Relaxed crystal structures

GaAl4As5 (I-4), relaxed in r2SCAN+rVV10:
{"group": "I-4", "cell": {"a": 8.953, "c": 5.66}, "sites": [["Ga", "2a", 0, 0, 0], ["Al", "8g", 0.2002, 0.4, 0.0004], ["As", "2c", 0, 0.5, 0.25], ["As", "8g", 0.2001, 0.9001, 0.2497]]}

CuMg2GaTe4 (I-42m), relaxed in r2SCAN+rVV10:
{"group": "I-42m", "cell": {"a": 6.195, "c": 12.534}, "sites": [["Cu", "2a", 0, 0, 0], ["Ga", "2b", 0, 0, 0.5], ["Mg", "4d", 0, 0.5, 0.25], ["Te", "8i", 0.2472, 0.2472, 0.1152]]}

AgMg3GaTe5 (C2221), relaxed in r2SCAN+rVV10:
{"group": "C222_1", "cell": {"a": 31.271, "b": 6.409, "c": 6.401}, "sites": [["Mg", "4a", 0.0505, 0, 0], ["Mg", "4a", 0.4471, 0, 0], ["Mg", "4a", 0.2497, 0, 0], ["Ag", "4a", 0.6526, 0, 0], ["Ga", "4a", 0.85, 0, 0], ["Te", "4b", 0, 0.2578, 0.25], ["Te", "8c", 0.1033, 0.2399, 0.7442], ["Te", "8c", 0.1989, 0.237, 0.2646]]}

AgMg3GaTe5 (C222), relaxed in r2SCAN+rVV10:
{"group": "C222", "cell": {"a": 31.37, "b": 6.4, "c": 6.392}, "sites": [["Mg", "2a", 0, 0, 0], ["Mg", "2c", 0.5, 0, 0.5], ["Mg", "4e", 0.1969, 0, 0], ["Mg", "4f", 0.6996, 0, 0.5], ["Ag", "4e", 0.6008, 0, 0], ["Ga", "4f", 0.0982, 0, 0.5], ["Te", "8l", 0.0517, 0.2433, 0.2562], ["Te", "8l", 0.1468, 0.2403, 0.7355], ["Te", "4k", 0.25, 0.25, 0.2407]]}

AgMg3GaTe5 (P21), relaxed in r2SCAN+rVV10:
{"group": "P2_1", "cell": {"a": 9.021, "b": 7.38, "c": 19.445, "beta": 96.78}, "sites": [["Mg", "2a", 0.2264, 0, 0.9323], ["Mg", "2a", 0.7406, 0.0002, 0.9313], ["Ga", "2a", 0.0305, -0.0014, 0.129], ["Ag", "2a", 0.5337, 0.0082, 0.1351], ["Mg", "2a", 0.8329, -0.0022, 0.3315], ["Mg", "2a", 0.3345, -0.0004, 0.3259], ["Mg", "2a", 0.6268, 0.0022, 0.534], ["Mg", "2a", 0.1392, 0.0036, 0.5358], ["Ga", "2a", 0.4323, -0.0014, 0.7342], ["Ag", "2a", 0.9312, 0.0051, 0.7336], ["Te", "2a", 0.2275, 0.3793, 0.9316], ["Te", "2a", 0.7401, 0.3793, 0.9303], ["Te", "2a", 0.0328, 0.3537, 0.1342], ["Te", "2a", 0.5342, 0.3838, 0.1364], ["Te", "2a", 0.8233, 0.3773, 0.3282], ["Te", "2a", 0.3445, 0.3782, 0.3289], ["Te", "2a", 0.6376, 0.3787, 0.5379], ["Te", "2a", 0.1318, 0.3801, 0.5308], ["Te", "2a", 0.4296, 0.354, 0.7337], ["Te", "2a", 0.9366, 0.3806, 0.7421]]}

AgMg2ZnGaTe5 (C2221), relaxed in r2SCAN+rVV10:
{"group": "C222_1", "cell": {"a": 30.872, "b": 6.391, "c": 6.277}, "sites": [["Zn", "4a", 0.0485, 0, 0], ["Mg", "4a", 0.4487, 0, 0], ["Mg", "4a", 0.2485, 0, 0], ["Ag", "4a", 0.6512, 0, 0], ["Ga", "4a", 0.8535, 0, 0], ["Te", "4b", 0, 0.2408, 0.25], ["Te", "8c", 0.0995, 0.2342, 0.7568], ["Te", "8c", 0.1975, 0.2389, 0.269]]}

Ca2AgGaTe4 (P21/m), relaxed in r2SCAN+rVV10:
{"group": "P2_1/m", "cell": {"a": 7.758, "b": 8.926, "c": 7.185, "beta": 92.58}, "sites": [["Ca", "2a", 0, 0, 0], ["Ca", "2e", 0.516, 0.25, -0.0146], ["Ga", "2e", 0.1762, 0.25, 0.3847], ["Ag", "2e", 0.7995, 0.25, 0.6442], ["Te", "2e", 0.1686, 0.25, 0.7462], ["Te", "2e", 0.8537, 0.25, 0.255], ["Te", "4f", 0.3508, 0.0202, 0.2585]]}

CaAgMg2GaTe5 (C2221), relaxed in r2SCAN+rVV10:
{"group": "C222_1", "cell": {"a": 31.986, "b": 6.652, "c": 6.378}, "sites": [["Mg", "4a", 0.0538, 0, 0], ["Ca", "4a", 0.4435, 0, 0], ["Mg", "4a", 0.2484, 0, 0], ["Ag", "4a", 0.6566, 0, 0], ["Ga", "4a", 0.8454, 0, 0], ["Te", "4b", 0, 0.2284, 0.25], ["Te", "8c", 0.11, 0.2233, 0.7585], ["Te", "8c", 0.2013, 0.2402, 0.2685]]}
